Relaxed surfaces of Sc15S18K7 (R-3)

Miller indices refer to the conventional cell with roughly a = 6.4 Å, c = 85.5 Å. A slab's termination, or an adsorbate's site, needn't be the most stable one. Unless it was free, the lattice is the bulk crystal's, which may come from another functional.

A (0001) slab (7 K, 18 S and 15 Sc atoms), relaxed in r2SCAN+rVV10 with the first 29 atoms held:
40
Lattice="6.4238 0 0 -3.2119 5.5632 0 0 0 41.2008" pbc="T T F"
K 0 0 14.31
K 3.212 1.854 14.361
S 1.061 1.863 16.482
S -2.129 3.713 16.482
S 1.068 5.551 16.482
Sc -1.07 1.858 17.871
Sc 2.138 3.708 17.871
Sc -1.068 5.561 17.871
S 0 0 19.41
S 3.212 1.854 19.409
S 0 3.709 19.407
Sc 1.068 1.86 20.906
Sc -2.136 3.708 20.906
Sc 1.067 5.559 20.906
S 2.141 0.001 22.386
S 5.352 1.853 22.386
S 2.143 3.709 22.386
Sc 0 0 23.864
Sc 3.212 1.854 23.867
Sc 0 3.709 23.866
S 4.283 0.001 25.345
S 1.071 1.853 25.345
S 4.281 3.709 25.345
Sc -1.067 1.859 26.825
Sc 2.136 3.71 26.825
Sc -1.068 5.558 26.825
S 0 0 28.322
S 3.212 1.854 28.321
S 0 3.709 28.324
K 0 0 7.04
K 3.212 1.854 9.481
K 0 3.709 11.328
Sc 1.069 1.856 29.857
Sc -2.139 3.709 29.857
Sc 1.07 5.561 29.857
S -1.065 1.865 31.255
S 2.13 3.709 31.255
S -1.065 5.553 31.255
K 0 0 33.365
K 3.212 1.854 33.366

A (2 -1 -1 12) slab (28 K, 72 S and 60 Sc atoms), relaxed in r2SCAN+rVV10 with the first 58 atoms held:
160
Lattice="11.1263 0 0 3.7088 31.2603 0 0 0 28.2438" pbc="T T F"
K 9.272 10.704 11.903
Sc 5.559 21.08 11.919
Sc 9.271 21.084 11.927
Sc 12.986 21.081 11.92
S 3.709 22.872 12.291
S 7.417 22.871 12.289
S 11.128 22.871 12.289
K 1.854 9.03 12.658
Sc 5.563 24.659 12.658
Sc 9.272 24.66 12.658
Sc 12.981 24.661 12.657
S 3.709 26.448 13.025
S 7.416 26.449 13.026
S 11.127 26.449 13.027
K 5.563 7.356 13.413
Sc 5.558 28.239 13.395
Sc 9.273 28.236 13.388
Sc 12.985 28.24 13.397
K 7.418 14.675 13.636
K 11.126 14.629 13.657
S 5.551 17.047 13.738
S 12.989 17.045 13.732
S 9.276 17.053 13.751
S 3.709 30.045 13.753
S 7.418 30.042 13.755
S 11.126 30.043 13.754
Sc 1.851 0.625 14.098
Sc 5.564 0.626 14.101
Sc 9.274 0.624 14.096
Sc 3.708 18.754 14.143
Sc 7.421 18.755 14.146
Sc 11.124 18.756 14.148
S 3.721 2.332 14.506
S 7.409 2.335 14.512
S 11.122 2.327 14.492
S 5.563 20.598 14.489
S 9.272 20.595 14.49
S 12.981 20.597 14.489
K 1.854 4.705 14.608
K 9.272 4.751 14.587
K 3.709 12.024 14.831
Sc 7.423 22.401 14.848
Sc 11.122 22.4 14.847
Sc 3.708 22.404 14.856
S 5.564 24.191 15.217
S 9.272 24.192 15.219
S 12.98 24.191 15.217
K 7.418 10.35 15.586
Sc 3.709 25.98 15.586
Sc 7.418 25.981 15.585
Sc 11.126 25.979 15.586
S 5.564 27.769 15.955
S 9.272 27.768 15.953
S 12.98 27.769 15.954
K 11.126 8.676 16.341
Sc 3.71 29.556 16.316
Sc 7.422 29.56 16.325
Sc 11.121 29.559 16.323
K 11.315 13.941 5.281
K 7.572 12.628 7.007
S 9.294 15.125 7.17
S 1.865 15.005 7.409
S 5.589 14.845 7.579
K 11.801 9.627 7.855
Sc 3.744 16.329 8.342
Sc 7.423 16.348 8.326
Sc 11.121 16.394 8.337
S 5.573 18.209 8.552
S 9.272 18.239 8.594
S 12.986 18.228 8.573
K 5.595 8.512 9.326
Sc 3.714 19.899 9.266
Sc 7.417 19.908 9.269
Sc 11.13 19.913 9.274
S 5.562 21.706 9.253
S 9.271 21.707 9.26
S 12.986 21.707 9.258
Sc 3.71 23.389 9.912
Sc 7.417 23.39 9.911
Sc 11.126 23.391 9.912
K 1.693 13.369 10.002
S 5.563 25.202 9.964
S 9.271 25.201 9.963
S 12.979 25.202 9.963
K 5.569 13.38 10.353
K 10.131 6.482 10.47
Sc 3.705 26.883 10.629
Sc 7.421 26.886 10.63
Sc 11.119 26.886 10.63
S 3.687 15.781 10.743
S 7.443 15.797 10.733
S 11.105 15.8 10.729
S 5.558 28.702 10.698
S 9.269 28.712 10.698
S 12.976 28.704 10.7
Sc 5.557 17.536 11.22
Sc 12.982 17.539 11.22
Sc 9.271 17.552 11.221
Sc 3.702 30.435 11.341
Sc 7.399 30.421 11.342
Sc 11.13 30.427 11.342
S 5.545 0.899 11.424
S 1.834 0.867 11.453
S 9.279 0.872 11.451
K 7.469 3.228 11.515
K 3.547 3.285 11.468
S 3.709 19.299 11.654
S 7.413 19.305 11.656
S 11.129 19.308 11.659
S 1.859 0.075 16.587
S 5.563 0.081 16.59
S 9.27 0.072 16.585
K 12.929 16.152 16.729
K 5.725 16.095 16.776
S 3.727 18.48 16.82
S 7.438 18.513 16.791
S 11.119 18.508 16.792
Sc 5.581 20.219 16.902
Sc 9.279 20.205 16.903
Sc 12.977 20.213 16.901
Sc 3.714 1.844 17.024
Sc 7.417 1.841 17.024
Sc 11.127 1.828 17.023
S 1.829 3.582 17.511
S 5.585 3.599 17.5
S 9.293 3.58 17.515
S 3.712 21.928 17.546
S 7.423 21.939 17.545
S 11.131 21.937 17.544
Sc 5.56 23.754 17.614
Sc 9.275 23.757 17.615
Sc 12.988 23.754 17.614
K 10.267 12.898 17.773
K 3.703 6 17.89
K 7.579 6.011 18.241
S 3.71 25.439 18.281
S 7.418 25.438 18.28
S 11.128 25.438 18.281
Sc 12.981 27.25 18.332
Sc 5.564 27.25 18.332
Sc 9.271 27.251 18.332
K 3.677 10.867 18.918
S 3.709 28.933 18.983
S 7.419 28.934 18.991
S 11.121 28.933 18.986
Sc 5.564 30.732 18.975
Sc 9.267 30.741 18.977
Sc 12.977 30.727 18.97
S 11.126 1.141 19.649
S 3.699 1.171 19.692
S 7.413 1.152 19.671
Sc 1.849 3.032 19.918
Sc 9.277 2.986 19.907
Sc 5.528 3.051 19.902
K 8.598 9.752 20.389
S 3.683 4.535 20.665
S 7.407 4.374 20.835
S 11.104 4.255 21.073
K 1.7 6.751 21.237
K 9.083 5.439 22.963

A (2-1-19) slab (28 K, 72 S and 60 Sc atoms), relaxed in r2SCAN+rVV10 with the first 87 atoms held:
160
Lattice="11.1263 0 0 -1.8544 30.0831 0 0 0 30.7698" pbc="T T F"
S 1.854 21.746 12.248
S 5.563 21.747 12.248
S 9.272 21.744 12.249
K 7.418 11.441 12.342
S 1.854 1.136 12.436
S 5.563 1.137 12.435
S 9.272 1.135 12.436
Sc -0.005 23.506 12.78
Sc 3.708 23.509 12.789
Sc 7.423 23.506 12.781
K 0 9.701 12.93
Sc 0.001 2.937 12.961
Sc 3.711 2.935 12.955
Sc 7.414 2.935 12.957
S 1.853 25.252 13.322
S 5.564 25.252 13.323
S 9.272 25.253 13.324
S 1.846 4.598 13.536
S 5.559 4.591 13.516
S 9.284 4.595 13.529
K 3.709 6.994 13.846
K 7.418 6.947 13.862
K 5.563 16.916 13.881
K 1.854 16.964 13.865
Sc 0 26.996 13.864
Sc 3.709 26.997 13.864
Sc 7.418 26.998 13.863
S -0.012 19.315 14.198
S 3.713 19.32 14.211
S 7.426 19.313 14.191
S 1.853 28.741 14.404
S 5.564 28.741 14.405
S 9.272 28.741 14.403
K 9.272 14.209 14.797
Sc 1.858 20.975 14.77
Sc 5.561 20.976 14.772
Sc 9.271 20.974 14.767
Sc 1.849 0.404 14.946
Sc 5.564 0.402 14.938
Sc 9.277 0.405 14.947
S 0 22.776 15.291
S 3.709 22.773 15.292
S 7.418 22.775 15.291
K 1.854 12.47 15.385
S 0 2.166 15.478
S 3.709 2.163 15.479
S 7.418 2.164 15.479
Sc 1.86 24.535 15.824
Sc 5.559 24.535 15.822
Sc 9.271 24.538 15.831
Sc 1.851 3.964 16
Sc 5.564 3.965 16.003
Sc 9.274 3.964 15.998
K 5.563 10.73 15.973
S 0.001 26.281 16.365
S 3.709 26.282 16.367
S 7.417 26.281 16.365
S -0.004 5.62 16.558
S 3.721 5.624 16.572
S 7.409 5.626 16.578
K 1.854 7.976 16.904
K 9.272 8.023 16.888
K 0 17.945 16.924
K 7.418 17.992 16.908
Sc 1.854 28.027 16.906
Sc 5.563 28.024 16.907
Sc 9.272 28.026 16.906
S 1.863 20.342 17.234
S 5.551 20.344 17.24
S 9.276 20.348 17.254
S 0.001 29.77 17.447
S 3.709 29.769 17.445
S 7.416 29.77 17.447
K 3.709 15.238 17.839
Sc -0.002 22.004 17.815
Sc 3.708 22.003 17.809
Sc 7.421 22.004 17.813
Sc 0.001 1.43 17.981
Sc 3.713 1.433 17.99
Sc 7.412 1.433 17.989
S 1.854 23.804 18.334
S 5.563 23.805 18.333
S 9.272 23.802 18.334
K 7.418 13.498 18.428
S 1.854 3.193 18.521
S 5.563 3.195 18.521
S 9.272 3.192 18.522
K 1.638 17.658 5.268
S 3.682 18.141 7.358
K 5.203 15.568 7.503
S -0.003 17.877 7.66
S 7.374 17.675 7.862
Sc 9.229 19.107 8.725
Sc 1.853 19.211 8.739
Sc 5.567 19.179 8.711
S -0.01 20.991 9.121
S 7.414 20.976 9.094
S 3.707 21.009 9.162
Sc 1.849 22.623 9.964
Sc 5.565 22.617 9.958
Sc 9.266 22.606 9.954
K 0.184 15.991 10.092
S -0.008 24.403 10.179
S 3.709 24.403 10.184
S 7.419 24.402 10.176
K 7.408 16.014 10.542
S 1.875 18.351 11.045
S 5.53 18.356 11.048
Sc 1.854 26.008 11.005
Sc 5.562 26.007 11.004
Sc 9.27 26.009 11.005
S 9.302 18.333 11.064
S -0.001 27.82 11.232
S 3.709 27.819 11.232
S 7.416 27.82 11.232
K 3.429 12.777 11.347
Sc -0.004 20.032 11.711
Sc 3.71 20.038 11.713
Sc 7.424 20.031 11.705
Sc 1.858 29.435 12.078
Sc 5.559 29.435 12.078
Sc 9.272 29.434 12.077
Sc -0.004 25.587 18.692
Sc 3.708 25.588 18.693
Sc 7.422 25.588 18.692
Sc 0 4.906 19.058
Sc 3.718 4.913 19.061
Sc 7.416 4.913 19.061
K 0.324 11.686 19.382
S 1.854 27.201 19.536
S 5.563 27.201 19.537
S 9.272 27.202 19.537
S 1.832 6.587 19.719
S 5.592 6.6 19.721
S 9.289 6.585 19.731
Sc -0.001 29.013 19.765
Sc 3.707 29.013 19.765
Sc 7.417 29.012 19.764
K 3.716 8.917 20.365
S 0 0.534 20.583
S 3.709 0.534 20.588
S 7.413 0.534 20.584
K 7.616 8.962 20.745
K -0.136 15.883 20.708
Sc 1.855 2.315 20.81
Sc 5.558 2.322 20.811
Sc 9.27 2.309 20.806
S 0.001 3.935 21.619
S 7.416 3.936 21.638
S 3.698 3.953 21.661
K 4.046 13.313 21.885
Sc 9.281 5.748 22.059
Sc 1.848 5.793 22.065
Sc 5.535 5.795 22.056
S 3.693 7.188 22.972
S 7.406 7.019 23.119
K 9.141 12.642 23.248
S -0.018 6.924 23.31
K 1.777 9.317 23.887
K 9.087 8.139 25.211

A (0001) slab (14 K, 36 S and 30 Sc atoms), relaxed in r2SCAN+rVV10:
80
Lattice="6.4238 0 0 0 11.1263 0 0 0 44.0582" pbc="T T F"
K 0.005 10.482 8.275
K 0.005 6.127 8.914
K 3.217 2.445 9.257
K 3.218 9.268 12.438
K 0.009 0.008 12.529
K 0 3.681 12.532
K 3.209 5.589 12.513
S 4.273 0.007 14.635
S 4.271 3.7 14.647
S 1.063 5.572 14.649
S 4.294 7.425 14.64
S 1.074 9.26 14.637
S 1.084 1.852 14.656
Sc 5.348 1.852 16.036
Sc 2.141 3.709 16.042
Sc 5.352 5.567 16.033
Sc 2.142 7.419 16.033
Sc 5.358 9.272 16.028
Sc 2.146 11.123 16.036
S 3.211 1.853 17.573
S 6.421 3.709 17.573
S 3.212 5.565 17.573
S 0.001 7.419 17.569
S 3.215 9.271 17.572
S 0 11.125 17.571
Sc 4.282 0.002 19.072
Sc 1.072 1.853 19.071
Sc 4.28 3.706 19.072
Sc 1.069 5.566 19.071
Sc 4.286 7.418 19.071
Sc 1.07 9.27 19.07
S 2.142 -0.001 20.549
S 5.354 1.854 20.55
S 2.14 3.709 20.55
S 5.352 5.563 20.55
S 2.142 7.418 20.549
S 5.354 9.272 20.549
Sc 0.001 0 22.029
Sc 3.212 1.854 22.029
Sc -0.001 3.709 22.029
Sc 3.211 5.563 22.03
Sc 0 7.418 22.029
Sc 3.212 9.272 22.029
S 4.284 -0.001 23.509
S 1.07 1.855 23.508
S 4.282 3.71 23.509
S 1.07 5.563 23.509
S 4.282 7.417 23.509
S 1.071 9.272 23.508
Sc 2.144 0.003 24.986
Sc 5.351 1.855 24.987
Sc 2.142 3.707 24.987
Sc 5.354 5.565 24.988
Sc 2.138 7.417 24.987
Sc 5.355 9.269 24.987
S 0.003 0 26.485
S 3.213 1.856 26.485
S 0 3.71 26.487
S 3.209 5.564 26.487
S -0.001 7.416 26.489
S 3.212 9.27 26.485
Sc 4.282 0 28.016
Sc 1.076 1.857 28.022
Sc 4.278 3.713 28.022
Sc 1.065 5.563 28.03
Sc 4.282 7.417 28.025
Sc 1.072 9.268 28.025
S 2.153 0.009 29.411
S 5.339 1.857 29.402
S 2.15 3.702 29.423
S 5.349 5.575 29.421
S 2.13 7.41 29.419
S 5.36 9.263 29.409
K 0 0.028 31.526
K 6.415 3.701 31.529
K 3.215 9.247 31.545
K 3.205 5.567 31.62
K 3.206 1.264 34.801
K 6.419 8.708 35.144
K 6.419 4.353 35.783

A (0001) slab (7 K, 18 S and 15 Sc atoms), relaxed in r2SCAN+rVV10 with the first 35 atoms held:
40
Lattice="6.4238 0 0 -3.2119 5.5632 0 0 0 42.2217" pbc="T T F"
K 0 0 12.524
K 0 3.709 12.474
S 4.273 0.008 14.645
S 1.083 1.858 14.645
S 4.28 3.697 14.645
Sc 2.142 0.003 16.034
Sc 5.35 1.853 16.034
Sc 2.144 3.707 16.034
S 0 0 17.572
S 3.212 1.854 17.57
S 0 3.709 17.573
Sc 4.28 0.005 19.069
Sc 1.076 1.854 19.069
Sc 4.279 3.704 19.069
S -1.069 1.854 20.55
S 2.141 3.71 20.55
S -1.071 5.562 20.55
Sc 0 0 22.03
Sc 3.212 1.854 22.029
Sc 0 3.709 22.028
S 1.069 1.855 23.508
S -2.14 3.71 23.508
S 1.071 5.562 23.508
Sc 2.145 0.005 24.989
Sc 5.347 1.855 24.989
Sc 2.143 3.703 24.989
S 0 0 26.485
S 3.212 1.854 26.488
S 0 3.709 26.486
Sc 4.28 0.002 28.024
Sc 1.074 1.856 28.024
Sc 4.282 3.705 28.024
S 2.144 0.012 29.413
S 5.341 1.85 29.413
S 2.151 3.7 29.413
K 0 0 7.094
K 3.212 1.854 9.55
K 0 0 31.58
K 0 3.709 31.576
K 3.212 1.854 34.853

A (10-11) slab (14 K, 36 S and 30 Sc atoms), relaxed in r2SCAN+rVV10 with the first 28 atoms held:
80
Lattice="6.4238 0 0 -3.2119 28.5585 0 0 0 26.2388" pbc="T T F"
K 0 12.386 11.295
S 2.129 7.369 11.626
Sc 4.286 5.982 11.711
S 0 4.449 11.812
Sc 2.136 2.954 11.908
S 4.281 1.476 12.005
Sc 0 0 12.101
S -1.069 27.082 12.198
Sc 1.076 25.605 12.294
S 3.212 24.109 12.391
Sc -1.074 22.576 12.492
S 1.083 21.19 12.577
K 3.212 16.172 12.907
K 3.212 9.655 13.331
S 5.356 7.488 13.46
Sc 1.068 6.103 13.561
S 3.212 4.567 13.663
Sc 5.357 3.074 13.755
S 1.071 1.597 13.857
Sc 3.212 0.122 13.952
S 2.14 27.203 14.049
Sc -2.143 25.725 14.139
S 0 24.232 14.241
Sc 2.142 22.696 14.338
S -2.151 21.31 14.423
K 0 19.194 14.569
K 0 14.46 14.877
K 0 9.726 15.185
K 0.038 8.514 7.024
S 2.496 6.896 7.658
S 0.112 4.154 8.08
K 3.192 19.514 8.057
S 4.317 1.226 8.267
Sc 4.435 5.578 8.373
Sc 2.212 2.707 8.536
S -1.105 26.846 8.458
K 3.214 14.333 8.624
S 0.719 21.164 8.587
S 3.1 23.921 8.654
Sc 3.211 28.337 8.719
Sc 1.003 25.416 8.918
Sc -1.225 22.545 9.13
K 3.198 9.292 9.482
S 5.531 7.289 9.732
Sc 1.232 5.847 9.753
Sc 5.399 2.831 10.013
S 3.264 4.296 10.09
S 1.088 1.349 10.244
Sc 0.001 28.433 10.179
Sc -2.19 25.483 10.398
S 2.124 26.981 10.437
Sc 1.982 22.447 10.524
K 0.026 18.962 10.658
S -2.316 21.017 10.69
S -0.051 24.039 10.665
S 2.287 7.646 15.32
S 0.056 4.668 15.419
S 4.303 1.706 15.614
Sc 4.456 6.307 15.582
Sc 2.197 3.197 15.663
S -1.103 27.339 15.8
Sc -0.006 0.255 15.876
S 3.143 24.384 15.984
Sc 1.008 25.876 16.034
S 0.926 21.428 16.323
Sc -1.243 22.811 16.359
K 3.26 19.45 16.892
Sc 1.225 6.226 16.966
Sc 5.41 3.271 17.142
Sc 3.201 0.349 17.324
S 3.316 4.775 17.384
S -0.755 7.564 17.355
K 3.252 12.622 17.547
Sc -2.217 25.994 17.521
S 1.1 1.845 17.595
Sc 1.962 23.097 17.742
S 2.096 27.467 17.784
S -0.113 24.57 17.955
S -2.441 21.954 18.403
K 0.039 16.166 18.794

A (02-21) slab (28 K, 72 S and 60 Sc atoms), relaxed in r2SCAN+rVV10 with the first 58 atoms held:
160
Lattice="6.4238 0 0 -3.2119 57.0265 0 0 0 26.5262" pbc="T T F"
S 0 32.816 11.168
Sc 4.28 34.354 11.216
S 2.144 35.743 11.251
K 0 37.913 11.334
K 0 44.44 11.547
S -2.129 49.466 11.706
Sc 2.138 50.854 11.756
S 0 52.389 11.805
Sc -2.136 53.887 11.855
S 2.143 55.367 11.902
S 1.069 1.298 11.998
Sc 5.347 2.777 12.046
Sc 0 56.846 11.95
S 3.212 4.275 12.095
Sc 1.074 5.811 12.144
S 5.341 7.199 12.194
K 3.212 12.225 12.354
K 3.212 18.752 12.566
S 1.068 20.922 12.649
Sc -1.068 22.31 12.684
S 3.212 23.849 12.732
Sc 1.067 25.344 12.785
S -1.071 26.824 12.828
Sc 3.212 28.301 12.877
S 1.071 29.781 12.924
Sc -1.068 31.26 12.979
S 3.212 32.756 13.022
Sc 1.07 34.294 13.075
S -1.061 35.682 13.125
K 3.212 37.802 13.186
K 3.212 42.544 13.34
K 3.212 47.285 13.494
S 1.061 49.405 13.555
Sc -1.07 50.794 13.605
S 3.212 52.331 13.659
Sc 1.068 53.827 13.702
S -1.071 55.307 13.757
Sc 3.212 56.787 13.804
S 4.283 1.237 13.853
Sc 2.145 2.717 13.895
S 0 4.212 13.948
Sc 4.28 5.751 13.996
S 2.144 7.139 14.031
K 0 9.309 14.114
K 0 15.836 14.327
S 4.294 20.862 14.486
Sc 2.138 22.25 14.537
S 0 23.786 14.585
Sc 4.288 25.284 14.635
S 2.143 26.763 14.682
Sc 0 28.242 14.73
S 4.281 29.72 14.778
Sc 2.136 31.2 14.826
S 0 32.698 14.875
Sc 4.286 34.234 14.924
S 2.129 35.622 14.974
K 0 40.648 15.134
K 0 47.175 15.346
K 0.031 48.474 6.911
K 0.223 43.84 7.164
K 3.247 8.772 7.702
S -2.505 49.871 7.709
K 3.219 19.905 7.835
S -0.114 52.574 8.064
S 5.707 7.107 8.195
S 2.104 55.497 8.156
S 1.104 1.412 8.251
S 3.324 4.344 8.352
Sc 1.986 51.173 8.418
Sc -2.214 54.03 8.478
S 0.7 21.345 8.602
Sc -0.002 56.957 8.562
Sc 5.423 2.859 8.667
Sc 1.224 5.732 8.782
S 3.084 24.05 8.986
S -1.125 26.967 9.085
S 1.067 29.904 9.171
Sc -1.223 22.671 9.32
S 3.238 32.847 9.292
S -0.906 35.619 9.324
K 3.386 41.163 9.337
Sc 0.972 25.486 9.408
Sc 3.202 28.449 9.489
Sc -1.094 31.325 9.545
K 3.263 47.457 9.526
Sc 1.106 34.337 9.595
K -0.008 14.396 9.706
S 0.895 49.486 9.805
Sc -1.228 50.93 9.794
Sc 1.022 53.955 9.959
Sc 3.21 56.907 10.023
Sc 2.186 2.838 10.142
S 3.162 52.495 10.089
S -1.089 55.441 10.14
S 4.3 1.343 10.234
Sc 4.446 5.867 10.178
K -0.017 9.316 10.239
S 2.32 7.304 10.299
S 0.053 4.29 10.367
K 0.032 18.998 10.447
S 4.099 20.96 10.689
Sc 1.958 22.418 10.713
Sc 4.232 25.418 10.88
S -0.064 23.958 11.023
Sc -0.036 28.393 10.95
S 2.105 26.91 11.057
Sc 2.161 31.319 11.059
S 4.277 29.843 11.177
S -2.28 49.311 15.417
S -0.057 52.289 15.422
S 2.123 55.254 15.508
S 1.097 1.159 15.62
Sc 1.967 50.65 15.636
Sc -2.202 53.769 15.613
S 3.272 4.106 15.66
Sc 0.014 56.704 15.73
Sc 5.396 2.647 15.801
Sc 1.249 5.644 15.967
S 5.534 7.104 15.991
K 3.178 9.066 16.232
S 3.159 23.772 16.315
K 3.229 18.745 16.442
S 0.891 20.757 16.381
S -1.088 26.719 16.446
Sc -1.234 22.194 16.502
Sc 1.024 25.224 16.539
S 1.087 29.649 16.544
S 3.266 32.604 16.605
Sc 3.215 28.181 16.657
Sc -1.023 31.14 16.725
Sc 1.234 34.167 16.899
S -0.888 35.61 16.859
K 3.218 13.662 16.977
K 3.211 37.609 17.029
Sc -1.224 50.78 17.018
Sc 1.018 53.75 17.091
Sc 3.208 56.653 17.188
Sc 2.229 2.577 17.273
Sc 4.43 5.394 17.361
S 0.751 49.445 17.435
S 3.107 52.244 17.386
S -1.102 55.182 17.502
S 4.323 1.096 17.597
S 0.121 4.015 17.695
Sc 1.987 22.33 17.898
Sc 4.214 25.204 18.013
S 2.506 6.72 18.077
Sc -0.003 28.129 18.121
K 3.207 42.063 18.095
Sc 2.21 31.063 18.199
S -0.113 23.717 18.329
Sc 4.438 33.949 18.276
S 2.108 26.651 18.429
S 3.928 20.954 18.485
S 4.318 29.595 18.523
S 0.111 32.524 18.613
K -0.008 8.169 18.841
S 2.489 35.28 18.939
K -0.036 19.291 18.981
K 0.072 37.011 19.49

A (01-12) slab (14 K, 36 S and 30 Sc atoms), relaxed in r2SCAN+rVV10 with the first 30 atoms held:
80
Lattice="6.4238 0 0 0 28.7385 0 0 0 26.399" pbc="T T F"
K 3.212 7.8 11.233
S 0 22.406 11.264
Sc 4.279 23.888 11.461
S 2.141 25.357 11.647
Sc 0 26.823 11.839
S 4.283 28.291 12.029
K 3.212 14.276 12.076
Sc 2.143 1.02 12.226
S 0 2.505 12.414
Sc 4.282 4.03 12.616
S 1.083 19.263 12.721
S 2.151 5.407 12.8
Sc 5.35 20.64 12.905
K 0 7.511 13.066
S 3.212 22.163 13.102
Sc 1.076 23.649 13.297
S 5.354 25.118 13.487
K 0 12.215 13.678
Sc 3.212 26.585 13.678
S 1.069 28.052 13.869
Sc 5.347 0.781 14.059
S 3.212 2.268 14.253
K 0 16.92 14.29
Sc 1.074 3.791 14.45
S 5.341 5.168 14.635
S 4.273 19.024 14.555
Sc 2.142 20.401 14.74
S 0 21.926 14.942
Sc 4.28 23.411 15.129
K 3.212 10.155 15.28
K 3.294 14.032 7.64
K 3.384 18.665 7.815
S 2.053 25.799 7.947
Sc 4.173 24.414 8.121
S 4.288 0.024 8.309
Sc 6.353 27.204 8.473
S 0.099 2.946 8.713
S 0.88 19.926 8.823
Sc 2.199 1.44 8.866
S 2.455 5.745 8.93
Sc 4.425 4.366 9.223
Sc 5.387 21.326 9.358
S 3.123 22.633 9.407
K 0.075 11.224 9.566
Sc 1 24.15 9.62
S 5.312 25.591 9.946
Sc 3.203 27.06 9.94
Sc 5.393 1.262 10.324
S 1.073 28.498 10.252
K 0.078 17.427 10.383
Sc 1.244 4.371 10.604
S 3.263 2.719 10.675
S 4.234 19.54 10.757
S 5.49 5.676 10.954
Sc 2.09 20.855 10.966
S 2.1 24.864 15.278
Sc 6.406 26.343 15.573
S 4.284 27.818 15.618
Sc 2.175 0.541 15.948
S 0.046 2.008 15.958
Sc 4.438 3.534 16.407
S 0.994 18.773 16.449
S 2.315 4.97 16.514
K 3.322 16.707 16.623
S 3.167 21.785 16.741
Sc 5.274 20.197 16.785
K 6.412 6.948 16.874
Sc 0.895 23.171 16.858
Sc 3.17 26.16 17.039
S 5.259 24.685 17.174
Sc 5.404 0.33 17.408
S 1.073 27.569 17.58
Sc 1.212 3.177 17.761
S 3.311 1.738 17.961
Sc 2.101 20.111 18.158
K 0.002 11.325 18.343
S 5.693 4.447 18.548
S 4.133 18.863 18.548
S 0.153 21.549 18.611
K 3.259 6.066 19.291

A (10-14) slab (14 K, 36 S and 30 Sc atoms), relaxed in r2SCAN+rVV10 with the first 30 atoms held:
80
Lattice="6.4238 0 0 0 29.4477 0 0 0 26.0136" pbc="T T F"
S 3.212 4.779 10.987
Sc 4.288 26.583 11.061
Sc 5.357 3.33 11.36
S 0 25.133 11.438
K 0 10.133 11.51
S 1.071 1.899 11.738
Sc 2.138 23.646 11.826
Sc 3.212 0.468 12.109
S 2.151 8.082 12.052
S 4.294 22.301 12.171
Sc 4.282 6.737 12.397
S 5.352 28.484 12.483
K 3.212 13.414 12.572
S 0 5.247 12.782
Sc 1.068 27.049 12.85
Sc 2.143 3.8 13.164
S 3.212 25.602 13.232
K 0 17.435 13.442
S 4.283 2.365 13.531
Sc 5.354 24.112 13.616
S 5.341 8.548 13.843
Sc 0 0.933 13.904
S 1.061 22.767 13.961
Sc 1.074 7.203 14.188
S 2.141 28.95 14.276
K 3.212 20.716 14.504
S 3.212 5.716 14.576
Sc 4.279 27.519 14.654
Sc 5.347 4.266 14.952
S 0 26.07 15.026
K 3.287 16.275 7.19
S 0.153 24.244 7.837
K 0.105 19.827 7.927
S 1.119 1.01 8.124
Sc 5.429 2.396 8.127
S 2.261 6.857 8.287
S 4.083 21.551 8.268
Sc 2.122 22.963 8.543
Sc 3.239 29.139 8.813
Sc 4.257 5.687 8.942
S 5.288 27.597 8.863
S 0.064 4.318 9.186
K 3.162 9.513 9.277
Sc 0.891 26.104 9.376
Sc 2.205 2.851 9.558
K 0.047 14.702 9.739
S 3.188 24.788 9.679
Sc 5.295 23.21 9.889
S 4.302 1.461 10.08
S 5.388 7.58 10.173
Sc 6.4 0.005 10.265
S 0.973 21.771 10.346
Sc 1.13 6.3 10.458
K 3.349 19.758 10.66
S 2.112 28.016 10.701
S 1.1 2.833 15.313
K 6.286 11.091 15.354
Sc 2.082 24.549 15.555
Sc 3.235 1.396 15.749
S 2.239 9.078 15.668
S 4.248 23.269 15.84
S 5.334 29.388 15.933
Sc 4.34 7.639 16.124
S 0.024 6.061 16.335
K 3.165 16.147 16.274
Sc 1.007 27.998 16.456
Sc 2.321 4.745 16.638
K 0.05 21.336 16.736
S 3.148 26.531 16.828
Sc 5.379 25.162 17.071
Sc 6.397 1.71 17.201
S 4.348 3.252 17.15
Sc 1.09 7.886 17.471
S 5.553 9.298 17.746
S 0.951 23.992 17.727
S 2.093 0.391 17.89
Sc 4.207 28.453 17.886
K 3.107 11.022 18.087
S 3.059 6.605 18.177
K 6.349 14.574 18.824
